Relaxed surfaces of Ba3Ag4Sn4 (Immm)

Miller indices refer to the conventional cell with roughly a = 4.9 Å, b = 4.9 Å, c = 28.1 Å. A slab's termination, or an adsorbate's site, needn't be the most stable one. Unless it was free, the lattice is the bulk crystal's, which may come from another functional.

A (114) slab (12 Ag, 9 Ba and 12 Sn atoms), relaxed in r2SCAN:
33
Lattice="6.8935 0 0 -3.4525 15.5376 0 0 0 23.7994" pbc="T T F"
Sn 5.175 5.316 7.95
Sn 3.324 9.536 8.182
Ba 1.717 6.341 8.446
Ag 1.823 14.045 8.712
Ba 0.069 10.835 8.822
Ag 3.688 3.342 9.124
Ba 1.675 0.124 9.194
Ag -0.275 3.282 9.157
Ag 5.157 7.747 9.196
Sn 3.644 12.096 9.216
Sn 5.074 1.016 9.702
Sn 1.715 3.676 11.01
Sn 0.116 8.142 11.249
Ag -1.676 12.71 11.446
Ba 5.143 5.023 11.726
Ag -0.065 1.648 11.856
Ag 3.529 1.656 11.944
Ba 3.453 9.421 11.9
Ba 1.762 13.818 12.074
Ag 1.688 6.132 12.353
Sn -0.104 10.7 12.55
Sn -1.703 15.166 12.79
Sn 5.283 2.288 14.097
Ag 3.74 0.022 14.643
Ba 1.789 3.18 14.605
Sn 3.261 6.746 14.583
Ag 1.748 11.095 14.603
Ag 3.217 15.5 14.675
Ba -0.057 8.007 14.977
Ag 5.082 4.797 15.087
Ba -1.706 12.501 15.354
Sn 3.581 9.306 15.617
Sn 1.73 13.526 15.849

A (114) slab with S added as an adsorbate (12 Ag, 9 Ba, 1 S and 12 Sn atoms), relaxed in r2SCAN with the first 18 atoms held:
34
Lattice="6.8935 0 0 3.441 15.5376 0 0 0 23.7994" pbc="T T F"
Sn 5.175 5.316 6.7
Sn 3.324 9.536 6.932
Ba 1.717 6.341 7.196
Ag 8.716 14.045 7.462
Ba 6.962 10.835 7.572
Ba 1.675 0.124 7.944
Ag 3.688 3.342 7.874
Ag 6.618 3.282 7.907
Ag 5.157 7.747 7.946
Sn 3.644 12.096 7.966
Sn 5.074 1.016 8.452
Sn 1.715 3.676 9.76
Sn 7.009 8.142 9.999
Ag 5.217 12.71 10.196
Ba 5.143 5.023 10.476
Ag 6.829 1.648 10.606
Ba 3.453 9.421 10.65
Ag 3.529 1.656 10.694
Ba 8.665 13.813 10.831
Ag 1.674 6.142 11.115
Sn 6.811 10.719 11.263
Sn 5.201 15.153 11.531
Sn 5.283 2.287 12.84
Sn 3.255 6.707 13.318
Ag 8.608 11.221 13.319
Ag 3.747 0.033 13.37
Ba 1.783 3.208 13.364
Ag 10.143 15.522 13.407
Ba 6.649 8.025 13.808
Ag 5.053 4.763 13.864
Ba 5.218 12.456 14.257
Sn 3.045 9.204 14.633
Sn 8.657 13.614 14.654
S 5.14 9.774 15.7

A (114) slab with S added as an adsorbate (12 Ag, 9 Ba, 1 S and 12 Sn atoms), relaxed in r2SCAN with the first 18 atoms held:
34
Lattice="6.8935 0 0 3.441 15.5376 0 0 0 23.7994" pbc="T T F"
Sn 5.175 5.316 6.7
Sn 3.324 9.536 6.932
Ba 1.717 6.341 7.196
Ag 8.716 14.045 7.462
Ba 6.962 10.835 7.572
Ba 1.675 0.124 7.944
Ag 3.688 3.342 7.874
Ag 6.618 3.282 7.907
Ag 5.157 7.747 7.946
Sn 3.644 12.096 7.966
Sn 5.074 1.016 8.452
Sn 1.715 3.676 9.76
Sn 7.009 8.142 9.999
Ag 5.217 12.71 10.196
Ba 5.143 5.023 10.476
Ag 6.829 1.648 10.606
Ba 3.453 9.421 10.65
Ag 3.529 1.656 10.694
Ba 8.64 13.788 10.832
Ag 1.835 6.207 11.041
Sn 5.216 15.174 11.497
Sn 6.583 10.629 11.594
Sn 5.307 2.357 12.832
Sn 3.637 6.851 13.194
Ag 6.707 0.05 13.343
Ag 3.801 0.074 13.334
Ag 8.804 11.187 13.282
Ba 1.856 3.271 13.465
Ag 5.416 4.876 13.805
Ba 7.23 8.021 13.962
Sn 4.109 9.647 14.074
Ba 5.325 12.789 14.295
Sn 8.76 13.624 14.604
S 2.14 5.896 14.961

A (114) slab (12 Ag, 9 Ba and 12 Sn atoms), relaxed in r2SCAN with the first 18 atoms held:
33
Lattice="6.8935 0 0 3.441 15.5376 0 0 0 23.7994" pbc="T T F"
Sn 5.175 5.316 6.7
Sn 3.324 9.536 6.932
Ba 1.717 6.341 7.196
Ag 8.716 14.045 7.462
Ba 6.962 10.835 7.572
Ba 1.675 0.124 7.944
Ag 3.688 3.342 7.874
Ag 6.618 3.282 7.907
Ag 5.157 7.747 7.946
Sn 3.644 12.096 7.966
Sn 5.074 1.016 8.452
Sn 1.715 3.676 9.76
Sn 7.009 8.142 9.999
Ag 5.217 12.71 10.196
Ba 5.143 5.023 10.476
Ag 6.829 1.648 10.606
Ba 3.453 9.421 10.65
Ag 3.529 1.656 10.694
Ba 8.657 13.82 10.824
Ag 1.684 6.131 11.111
Sn 6.804 10.712 11.293
Sn 5.19 15.167 11.538
Sn 5.285 2.286 12.848
Ag 3.736 0.024 13.394
Ba 1.788 3.175 13.361
Sn 3.237 6.74 13.351
Ag 8.632 11.094 13.359
Ag 10.113 15.495 13.428
Ba 6.822 8.009 13.727
Ag 5.071 4.796 13.835
Ba 5.193 12.509 14.121
Sn 3.563 9.304 14.374
Sn 8.625 13.525 14.605
